Relaxed structures: Im-3m Nb(110) on I4/mmm TiAl3(001)

13 cells of Nb(110) on 7 of TiAl3(001), with [1-15] along [120]; the film is strained by +2.6% and −0.4% in the plane and −1.9% along its normal. The learned potential PET-MAD placed the film on the substrate, for up to three pairs of terminations. DFT then relaxed up to 6 Å on each side of the interface, with the rest of the substrate held and the rest of the film rigid, and the same atoms of each slab alone.

The interface (Al63Nb65Ti21), relaxed in r2SCAN+rVV10:
149
Lattice="3.8156 7.6313 0 -11.4469 3.8156 0 0 0 35.84" pbc="T T F"
Al -7.633 3.811 6.948
Al -3.818 3.811 6.948
Al -0.002 3.811 6.948
Al -7.633 7.627 6.948
Al -3.818 7.627 6.948
Al -0.002 7.627 6.948
Al 3.814 7.626 6.948
Ti -1.91 1.902 7.053
Ti -9.541 5.718 7.053
Ti -5.726 5.718 7.053
Ti -1.91 5.718 7.053
Ti 1.906 5.718 7.053
Ti -5.726 9.534 7.053
Ti -1.91 9.534 7.053
Al -3.817 1.909 9.098
Al -0.001 1.909 9.098
Al -9.543 3.814 9.098
Al -5.727 3.814 9.098
Al -1.912 3.814 9.098
Al 1.904 3.814 9.098
Al -7.633 5.724 9.098
Al -3.817 5.724 9.098
Al -0.001 5.724 9.098
Al -5.727 7.63 9.098
Al -1.911 7.63 9.098
Al 1.904 7.63 9.098
Al -7.633 9.54 9.098
Al -3.817 9.54 9.098
Al -5.725 1.908 11.236
Al -1.909 1.908 11.236
Al -9.54 5.723 11.236
Al -5.725 5.723 11.236
Al -1.909 5.723 11.236
Al 1.907 5.723 11.236
Al -5.725 9.539 11.236
Ti 0 0 11.3
Ti -7.632 3.816 11.3
Ti -3.816 3.816 11.3
Ti 0 3.816 11.3
Ti -7.632 7.631 11.3
Ti -3.816 7.631 11.3
Ti 0 7.631 11.3
Al -3.819 1.914 13.415
Al 0.002 1.903 13.416
Al -9.542 3.813 13.405
Al -5.723 3.819 13.403
Al -1.906 3.812 13.421
Al 1.907 3.82 13.408
Al -7.636 5.73 13.405
Al -3.813 5.718 13.415
Al -0.001 5.724 13.417
Al -5.724 7.632 13.415
Al -1.909 7.627 13.406
Al 1.904 7.636 13.421
Al -7.635 9.546 13.416
Al -3.813 9.532 13.405
Ti -5.74 1.926 15.544
Al -7.631 3.816 15.455
Al -3.825 3.825 15.545
Al 0.022 3.792 15.511
Ti -9.523 5.706 15.546
Al -3.794 7.602 15.518
Al -7.655 7.663 15.517
Al -0.024 7.655 15.506
Al -7.625 11.441 15.547
Ti -1.91 1.91 15.567
Ti -1.884 5.681 15.562
Ti -5.738 5.753 15.553
Ti 1.881 5.767 15.563
Ti -5.711 9.514 15.553
Al -7.665 5.809 17.541
Al -3.779 9.453 17.542
Al -9.482 3.71 17.595
Al -5.779 3.926 17.59
Al 1.899 3.85 17.625
Al -0.001 5.72 17.576
Al -1.898 7.593 17.619
Al 0.114 1.811 17.681
Al -3.936 2.009 17.677
Al -1.859 3.728 17.652
Al -3.777 5.683 17.691
Al -5.726 7.637 17.654
Al 1.851 7.726 17.651
Al -7.678 9.591 17.691
Nb -1.921 1.914 19.785
Nb -1.557 5.364 19.824
Nb -5.991 5.88 19.773
Nb 1.54 6.1 19.827
Nb -5.47 9.407 19.77
Nb -6.511 2.667 19.906
Nb 0.492 3.321 19.933
Nb -3.965 3.893 19.853
Nb -8.806 5.022 19.9
Nb -3.541 7.368 19.875
Nb -7.914 7.917 19.878
Nb -0.529 8.16 19.941
Nb -7.506 11.385 19.851
Nb -8.953 3.26 22.144
Nb -6.337 4.408 22.144
Nb 0.405 1.506 22.179
Nb -4.249 2.341 22.176
Nb -1.663 3.543 22.178
Nb 1.016 4.729 22.188
Nb -3.716 5.59 22.166
Nb -8.395 6.472 22.171
Nb -1.039 6.747 22.185
Nb -5.734 7.651 22.159
Nb 1.639 7.932 22.176
Nb -3.077 8.825 22.165
Nb -7.754 9.703 22.168
Nb -1.919 1.925 24.398
Nb -6.615 2.805 24.398
Nb 0.723 3.099 24.398
Nb -3.973 3.979 24.398
Nb -8.669 4.86 24.398
Nb -1.332 5.153 24.398
Nb -6.028 6.034 24.398
Nb 1.31 6.327 24.398
Nb -3.386 7.208 24.398
Nb -8.082 8.088 24.398
Nb -0.745 8.382 24.398
Nb -5.441 9.263 24.398
Nb -7.495 11.317 24.398
Nb 0.428 1.482 26.708
Nb -4.268 2.363 26.708
Nb -8.965 3.243 26.708
Nb -1.627 3.537 26.708
Nb -6.323 4.418 26.708
Nb 1.015 4.711 26.708
Nb -3.681 5.592 26.708
Nb -8.377 6.472 26.708
Nb -1.04 6.766 26.708
Nb -5.736 7.646 26.708
Nb 1.602 7.94 26.708
Nb -3.094 8.82 26.708
Nb -7.79 9.701 26.708
Nb -1.921 1.918 28.897
Nb -6.617 2.799 28.897
Nb 0.721 3.092 28.897
Nb -3.975 3.973 28.897
Nb -8.671 4.853 28.897
Nb -1.334 5.147 28.897
Nb -6.03 6.027 28.897
Nb 1.308 6.321 28.897
Nb -3.388 7.201 28.897
Nb -8.084 8.082 28.897
Nb -0.747 8.375 28.897
Nb -5.443 9.256 28.897
Nb -7.497 11.31 28.897

The strained slab of Im-3m Nb(110) alone (Nb65), relaxed in r2SCAN+rVV10:
65
Lattice="3.8156 7.6313 0 -11.4469 3.8156 0 0 0 22.4" pbc="T T F"
Nb -1.917 1.926 6.738
Nb -6.612 2.807 6.738
Nb 0.725 3.099 6.739
Nb -3.971 3.981 6.738
Nb -8.667 4.86 6.738
Nb -1.329 5.154 6.739
Nb -6.025 6.035 6.738
Nb 1.313 6.329 6.739
Nb -3.384 7.209 6.739
Nb -8.079 8.09 6.739
Nb -0.741 8.384 6.738
Nb -5.439 9.263 6.738
Nb -7.494 11.318 6.738
Nb 0.432 1.491 8.914
Nb -4.263 2.372 8.914
Nb -8.96 3.252 8.914
Nb -1.622 3.546 8.914
Nb -6.317 4.426 8.914
Nb 1.02 4.719 8.914
Nb -3.676 5.6 8.914
Nb -8.372 6.48 8.913
Nb -1.034 6.774 8.914
Nb -5.731 7.655 8.914
Nb 1.607 7.948 8.914
Nb -3.089 8.829 8.913
Nb -7.785 9.709 8.914
Nb -1.914 1.937 11.201
Nb -6.61 2.818 11.201
Nb 0.727 3.111 11.201
Nb -3.969 3.992 11.201
Nb -8.665 4.872 11.201
Nb -1.327 5.166 11.201
Nb -6.023 6.046 11.201
Nb 1.314 6.34 11.201
Nb -3.382 7.22 11.201
Nb -8.078 8.101 11.201
Nb -0.74 8.394 11.201
Nb -5.436 9.275 11.201
Nb -7.491 11.33 11.201
Nb 0.432 1.495 13.511
Nb -4.264 2.375 13.511
Nb -8.96 3.256 13.511
Nb -1.622 3.549 13.511
Nb -6.319 4.43 13.511
Nb 1.019 4.723 13.511
Nb -3.677 5.604 13.511
Nb -8.373 6.484 13.511
Nb -1.035 6.778 13.511
Nb -5.731 7.658 13.511
Nb 1.606 7.952 13.511
Nb -3.09 8.832 13.511
Nb -7.786 9.713 13.511
Nb -1.916 1.93 15.7
Nb -6.612 2.811 15.7
Nb 0.726 3.104 15.7
Nb -3.971 3.985 15.7
Nb -8.667 4.865 15.7
Nb -1.329 5.159 15.7
Nb -6.025 6.04 15.7
Nb 1.313 6.333 15.7
Nb -3.384 7.214 15.7
Nb -8.08 8.094 15.7
Nb -0.742 8.388 15.7
Nb -5.438 9.268 15.7
Nb -7.493 11.323 15.7

The interface (Al63Nb65Ti21), relaxed in r2SCAN+rVV10:
149
Lattice="3.8156 7.6313 0 -11.4469 3.8156 0 0 0 35.84" pbc="T T F"
Al -3.816 1.908 6.957
Al 0 1.908 6.957
Al -9.541 3.818 6.956
Al -5.726 3.818 6.956
Al -1.91 3.818 6.956
Al 1.906 3.818 6.956
Al -7.631 5.724 6.957
Al -3.816 5.724 6.957
Al 0 5.724 6.957
Al -5.726 7.633 6.956
Al -1.91 7.633 6.956
Al 1.906 7.633 6.956
Al -7.631 9.539 6.957
Al -3.816 9.539 6.957
Ti -7.63 3.814 8.996
Ti -3.815 3.814 8.996
Ti 0.001 3.814 8.996
Ti -7.63 7.63 8.996
Ti -3.815 7.63 8.996
Ti 0.001 7.63 8.996
Ti -7.63 11.446 8.996
Al -5.724 1.908 9.055
Al -1.908 1.908 9.055
Al -9.54 5.723 9.055
Al -5.724 5.723 9.055
Al -1.908 5.723 9.055
Al 1.907 5.723 9.055
Al -5.724 9.539 9.055
Al -3.816 1.907 11.142
Al 0 1.907 11.142
Al -9.54 3.816 11.142
Al -5.724 3.816 11.142
Al -1.908 3.816 11.142
Al 1.907 3.816 11.142
Al -7.631 5.723 11.142
Al -3.816 5.723 11.142
Al 0 5.723 11.142
Al -5.724 7.632 11.142
Al -1.908 7.632 11.142
Al 1.907 7.632 11.142
Al -7.632 9.538 11.142
Al -3.816 9.538 11.142
Ti -1.907 1.912 13.259
Al -7.627 3.818 13.295
Al -3.821 3.813 13.295
Al 0.003 3.817 13.292
Ti -9.54 5.719 13.26
Ti -5.725 5.726 13.261
Ti -1.911 5.72 13.253
Ti 1.907 5.723 13.266
Al -7.633 7.631 13.299
Al -3.816 7.631 13.286
Al 0.001 7.631 13.299
Al 3.812 7.629 13.292
Ti -5.721 9.543 13.253
Ti -1.907 9.536 13.261
Al -3.821 1.899 15.416
Al 0 1.908 15.406
Al -9.545 3.822 15.388
Al -5.724 3.816 15.419
Al -1.903 3.81 15.387
Al 1.895 3.833 15.415
Al -7.627 5.733 15.417
Al -3.832 5.706 15.399
Al 0.01 5.739 15.407
Al -5.706 7.619 15.397
Al -1.926 7.645 15.397
Al 1.921 7.614 15.414
Al -7.642 9.524 15.407
Al -3.8 9.558 15.399
Al -1.929 5.778 17.45
Al -1.873 1.794 17.53
Al -9.575 5.839 17.532
Ti -3.816 7.632 17.516
Al -5.703 9.487 17.451
Ti -3.733 3.739 17.557
Ti -7.714 3.893 17.557
Ti -0.077 3.877 17.555
Ti -7.587 7.608 17.564
Ti -0.043 7.655 17.564
Ti -7.557 11.387 17.555
Al -5.782 1.989 17.654
Al -5.665 5.643 17.652
Al 1.908 5.723 17.701
Nb -3.699 1.8 19.791
Nb -3.191 5.125 19.836
Nb -7.745 5.833 19.791
Nb -0.342 6.033 19.812
Nb -7.291 9.23 19.813
Nb -4.437 10.139 19.837
Nb -1.09 2.911 19.91
Nb -5.721 3.817 19.854
Nb 1.663 3.984 19.856
Nb -10.349 4.714 19.912
Nb -5.274 7.218 19.858
Nb 2.152 7.463 19.855
Nb -2.358 8.046 19.86
Nb -3.402 3.386 22.145
Nb -8.041 4.25 22.146
Nb -7.488 7.49 22.124
Nb -0.142 7.777 22.124
Nb -1.32 1.341 22.162
Nb -6 2.191 22.186
Nb -0.734 4.561 22.151
Nb -5.444 5.445 22.186
Nb 1.908 5.725 22.191
Nb -10.124 6.295 22.163
Nb -2.813 6.586 22.153
Nb -4.818 8.682 22.153
Nb -6.895 10.706 22.152
Nb -3.666 1.764 24.403
Nb -1.024 2.939 24.403
Nb -5.72 3.819 24.403
Nb 1.617 4.112 24.403
Nb -10.417 4.699 24.403
Nb -3.079 4.993 24.403
Nb -7.775 5.874 24.403
Nb -0.437 6.167 24.403
Nb -5.133 7.048 24.403
Nb 2.204 7.341 24.403
Nb -2.492 8.222 24.403
Nb -7.188 9.102 24.403
Nb -4.546 10.276 24.403
Nb -1.319 1.322 26.712
Nb -6.016 2.203 26.712
Nb -3.374 3.377 26.712
Nb -8.07 4.257 26.712
Nb -0.732 4.551 26.712
Nb -5.428 5.431 26.712
Nb 1.909 5.725 26.712
Nb -10.125 6.312 26.712
Nb -2.787 6.605 26.712
Nb -7.483 7.486 26.712
Nb -0.145 7.779 26.712
Nb -4.841 8.66 26.712
Nb -6.896 10.714 26.712
Nb -3.668 1.758 28.902
Nb -1.026 2.932 28.902
Nb -5.722 3.812 28.902
Nb 1.616 4.106 28.902
Nb -10.418 4.693 28.902
Nb -3.081 4.986 28.902
Nb -7.777 5.867 28.902
Nb -0.439 6.16 28.902
Nb -5.135 7.041 28.902
Nb 2.203 7.334 28.902
Nb -2.494 8.215 28.902
Nb -7.19 9.095 28.902
Nb -4.548 10.27 28.902
